Relaxed structures: CsAlSe2

Films of CsAlSe2 with (001) faces were cut to different thicknesses. Each has the bulk's composition, and bare surfaces. Indices refer to the conventional cell of the ordered crystal (C2/c). The in-plane lattice was held at the bulk's, and all atoms relaxed.

The (001) surface of CsAlSe2 (C2/c), 5.5 Å film, relaxed in HSE06 (VASP):
8
Lattice="7.5388 0.013 0 -3.3835 6.7368 0 0 0 17.4652" pbc="T T F"
Se 2.79 1.264 6.867
Cs 6.514 1.915 7.035
Al 2.755 3.195 7.938
Se 4.228 5.013 7.86
Al 2.666 5.612 9.527
Se 1.194 3.793 9.606
Cs 2.291 0.155 10.431
Se 6.014 0.806 10.598

The (001) surface of CsAlSe2 (C2/c), 5.5 Å film, relaxed in PBEsol (GPAW):
8
Lattice="7.3198 -0.0008 0 -3.2972 6.5352 0 0 0 17.4652" pbc="T T F"
Se 2.793 1.046 6.979
Cs -0.929 1.913 6.988
Se 4.141 4.896 7.83
Al 2.744 3.009 8.026
Al 2.505 5.516 9.439
Se 1.107 3.63 9.635
Cs 2.154 0.078 10.478
Se 5.752 0.944 10.486

The (001) surface of CsAlSe2 (C2/c), 5.5 Å film, relaxed in r2SCAN (VASP):
8
Lattice="7.487 -0.0255 0 -3.3945 6.6733 0 0 0 17.4652" pbc="T T F"
Se 2.801 1.176 6.906
Cs 6.491 1.902 6.982
Se 4.2 4.949 7.873
Al 2.75 3.111 7.973
Al 2.589 5.562 9.492
Se 1.14 3.724 9.593
Cs 2.243 0.098 10.483
Se 5.933 0.824 10.559

The (001) surface of CsAlSe2 (C2/c), 11.1 Å film, relaxed in HSE06 (VASP):
16
Lattice="7.5388 0.013 0 -3.3835 6.7368 0 0 0 23.0139" pbc="T T F"
Se 2.668 1.533 6.443
Cs 6.459 1.59 7.045
Al 2.676 3.389 7.648
Se 4.443 4.824 8.135
Se 1.051 3.935 9.258
Cs 2.497 0.405 10.079
Al 3.073 4.933 10.113
Se 6.177 0.382 10.988
Se 3.893 3.744 12.026
Cs 0.035 3.709 12.935
Al 3.614 5.93 12.901
Se 1.481 0.178 13.756
Se 2.244 6.039 14.879
Al -0.144 0.724 15.365
Cs 3.612 2.536 15.969
Se -0.136 2.58 16.571

The (001) surface of CsAlSe2 (C2/c), 11.1 Å film, relaxed in PBEsol (GPAW):
16
Lattice="7.3198 -0.0008 0 -3.2972 6.5352 0 0 0 23.0139" pbc="T T F"
Se 2.549 1.344 6.492
Cs 6.231 1.444 7.147
Al 2.568 3.239 7.655
Se 4.383 4.637 8.154
Se 0.919 3.828 9.248
Cs 2.408 0.414 10.145
Al 2.975 4.767 10.113
Se 6.009 0.437 10.983
Se 3.762 3.544 12.031
Cs 0.043 3.568 12.869
Al 3.499 5.75 12.901
Se 1.532 0.153 13.766
Se 2.091 5.88 14.859
Al -0.117 0.743 15.358
Cs 3.541 2.537 15.867
Se -0.097 2.638 16.522

The (001) surface of CsAlSe2 (C2/c), 11.1 Å film, relaxed in r2SCAN (VASP):
16
Lattice="7.487 -0.0255 0 -3.3945 6.6733 0 0 0 23.0139" pbc="T T F"
Se 2.64 1.446 6.46
Cs 6.403 1.478 7.098
Al 2.658 3.313 7.647
Se 4.459 4.7 8.173
Se 1.006 3.911 9.217
Cs 2.505 0.406 10.141
Al 3.039 4.852 10.11
Se 6.18 0.379 10.973
Se 3.801 3.647 12.04
Cs -0.011 3.645 12.873
Al 3.548 5.846 12.904
Se 1.488 0.14 13.797
Se 2.127 5.999 14.841
Al -0.165 0.738 15.366
Cs 3.577 2.548 15.915
Se -0.146 2.605 16.554

The (001) surface of CsAlSe2 (C2/c), 16.6 Å film, relaxed in HSE06 (VASP):
24
Lattice="7.5388 0.013 0 -3.3835 6.7368 0 0 0 28.5626" pbc="T T F"
Se 2.679 1.523 6.459
Cs 6.48 1.596 7.042
Al 2.695 3.393 7.643
Se 4.468 4.829 8.108
Se 1.07 3.97 9.245
Cs 2.555 0.401 10.089
Al 3.101 4.964 10.084
Se 6.254 0.43 10.94
Se 3.89 3.774 12.001
Cs 0.061 3.516 12.906
Al 3.65 5.985 12.876
Se 1.555 0.077 13.756
Se 2.244 6.093 14.806
Al 0.149 0.185 15.687
Cs 3.737 2.654 15.657
Se -0.092 2.396 16.561
Se -2.456 5.74 17.623
Al 0.697 1.206 18.478
Cs 1.243 5.769 18.474
Se 2.728 2.199 19.318
Se -0.67 1.34 20.455
Al 1.104 2.777 20.92
Cs 4.857 4.586 21.521
Se 1.119 4.646 22.104

The (001) surface of CsAlSe2 (C2/c), 16.6 Å film, relaxed in PBEsol (GPAW):
24
Lattice="7.3198 -0.0008 0 -3.2972 6.5352 0 0 0 28.5626" pbc="T T F"
Se 2.545 1.329 6.503
Cs 6.231 1.448 7.141
Al 2.565 3.228 7.661
Se 4.377 4.637 8.134
Se 0.923 3.825 9.259
Al 2.981 4.776 10.099
Cs 2.439 0.388 10.152
Se 6.046 0.459 10.95
Se 3.763 3.56 12.016
Cs 0.064 3.39 12.905
Al 3.521 5.785 12.881
Se 1.584 0.063 13.757
Se 2.093 5.91 14.805
Al 0.155 0.188 15.681
Cs 3.613 2.583 15.657
Se -0.086 2.412 16.546
Se -2.369 5.514 17.613
Cs 1.238 5.585 18.411
Al 0.696 1.197 18.464
Se 2.754 2.148 19.303
Se 6.619 1.335 20.428
Al 1.112 2.745 20.902
Cs 4.766 4.524 21.422
Se 1.132 4.643 22.059

The (001) surface of CsAlSe2 (C2/c), 16.6 Å film, relaxed in r2SCAN (VASP):
24
Lattice="7.487 -0.0255 0 -3.3945 6.6733 0 0 0 28.5626" pbc="T T F"
Se 2.637 1.451 6.463
Cs 6.407 1.504 7.084
Al 2.657 3.323 7.641
Se 4.454 4.725 8.134
Se 1.015 3.926 9.223
Cs 2.542 0.393 10.134
Al 3.055 4.879 10.084
Se 6.225 0.413 10.943
Se 3.826 3.675 12.003
Cs 0.033 3.473 12.897
Al 3.595 5.889 12.876
Se 1.57 0.058 13.77
Se 2.171 6.018 14.793
Al 0.146 0.188 15.686
Cs 3.707 2.603 15.666
Se -0.085 2.402 16.56
Se -2.484 5.663 17.62
Cs 1.199 5.683 18.429
Al 0.686 1.197 18.479
Se 2.725 2.15 19.34
Se 6.773 1.326 20.429
Al 1.084 2.754 20.921
Cs 4.821 4.547 21.479
Se 1.104 4.626 22.1

The (001) surface of CsAlSe2 (C2/c), 22.2 Å film, relaxed in HSE06 (VASP):
32
Lattice="7.5388 0.013 0 -3.3835 6.7368 0 0 0 34.1113" pbc="T T F"
Se 2.702 1.612 6.412
Cs 6.5 1.671 7.009
Al 2.715 3.477 7.601
Se 4.491 4.904 8.079
Se 1.086 4.058 9.195
Cs 2.574 0.486 10.054
Al 3.117 5.035 10.051
Se 6.272 0.498 10.914
Se 3.893 3.834 11.966
Al 3.663 6.043 12.846
Cs 0.083 3.577 12.866
Se 1.574 0.125 13.719
Se 2.262 6.157 14.782
Cs 3.788 2.665 15.649
Al 0.176 0.233 15.654
Se -0.019 2.448 16.534
Se -2.456 5.765 17.577
Al 0.733 1.244 18.458
Cs 1.276 5.562 18.462
Se 2.802 2.069 19.33
Se -0.665 1.351 20.393
Cs 4.981 4.649 21.245
Al 1.402 2.184 21.265
Se 1.171 4.392 22.145
Se 2.176 0.991 23.197
Cs 5.874 1.003 24.057
Al 1.947 3.191 24.06
Se 3.978 4.169 24.916
Se 0.573 3.323 26.032
Al 2.35 4.75 26.51
Cs -1.435 6.555 27.102
Se 2.362 6.614 27.7

The (001) surface of CsAlSe2 (C2/c), 22.2 Å film, relaxed in PBEsol (GPAW):
32
Lattice="7.3198 -0.0008 0 -3.2972 6.5352 0 0 0 34.1113" pbc="T T F"
Se 2.59 1.438 6.487
Cs 6.271 1.565 7.122
Al 2.602 3.341 7.636
Se 4.411 4.753 8.114
Se 0.952 3.939 9.227
Cs 2.472 0.5 10.137
Al 3.012 4.875 10.078
Se 6.075 0.55 10.95
Se 3.784 3.634 11.985
Cs 0.091 3.462 12.883
Al 3.54 5.848 12.868
Se 1.605 0.12 13.743
Se 2.109 5.947 14.795
Al 0.174 0.219 15.664
Cs 3.656 2.589 15.654
Se -0.04 2.447 16.531
Se -2.378 5.518 17.581
Al 0.706 1.21 18.448
Cs 1.247 5.374 18.458
Se 2.793 2.017 19.316
Se 6.594 1.309 20.369
Al 1.362 2.115 21.243
Cs 4.811 4.502 21.228
Se 1.118 4.33 22.127
Se 2.125 0.879 23.161
Cs 5.728 0.929 23.974
Al 1.89 3.089 24.034
Se 3.951 4.025 24.884
Se 0.492 3.21 25.998
Al 2.3 4.623 26.475
Cs -1.368 6.399 26.989
Se 2.313 6.526 27.625

The (001) surface of CsAlSe2 (C2/c), 22.2 Å film, relaxed in r2SCAN (VASP):
32
Lattice="7.487 -0.0255 0 -3.3945 6.6733 0 0 0 34.1113" pbc="T T F"
Se 2.652 1.531 6.416
Cs 6.42 1.576 7.042
Al 2.669 3.396 7.604
Se 4.465 4.797 8.106
Se 1.024 3.994 9.183
Cs 2.549 0.462 10.098
Al 3.062 4.942 10.055
Se 6.227 0.471 10.925
Se 3.828 3.727 11.971
Cs 0.047 3.529 12.868
Al 3.6 5.938 12.852
Se 1.58 0.107 13.733
Se 2.186 6.06 14.781
Cs 3.749 2.611 15.649
Al 0.167 0.225 15.657
Se -0.03 2.442 16.536
Se -2.469 5.685 17.575
Al 0.728 1.229 18.454
Cs 1.239 5.491 18.462
Se 2.802 2.042 19.331
Se -0.684 1.347 20.379
Cs 4.941 4.573 21.243
Al 1.388 2.164 21.259
Se 1.16 4.375 22.14
Se 2.155 0.958 23.186
Cs 5.834 0.967 24.013
Al 1.926 3.16 24.056
Se 3.964 4.108 24.928
Se 0.522 3.305 26.005
Al 2.319 4.706 26.508
Cs -1.432 6.526 27.069
Se 2.335 6.571 27.695
